Relaxed structures from a DFT study of the gas-phase ligand exchange RhCl3 + AlH(CH3)2 → RhHCl2 + Al(CH3)2Cl

They can include metastable forms and fragments. Learned potentials proposed many of the starting structures.

The products' complex (1 Al, 2 C, 3 Cl, 7 H and 1 Rh atoms, singlet), relaxed in ωB97X-D3(BJ):
14
pbc="F F F"
Rh -1.66 -1.011 0.601
Cl -3.57 -0.662 -0.503
Cl 0.332 -1.461 1.909
Cl -1.326 1.512 1.541
Al 0.354 0.422 0.786
C -0.545 -0.518 -1.04
H 0.441 -1.014 -1.115
H -1.151 -0.872 -1.882
H -0.449 0.574 -1.24
C 2.03 1.228 0.304
H 2.541 1.616 1.2
H 2.706 0.503 -0.178
H 1.885 2.074 -0.387
H -1.588 -2.39 0.005
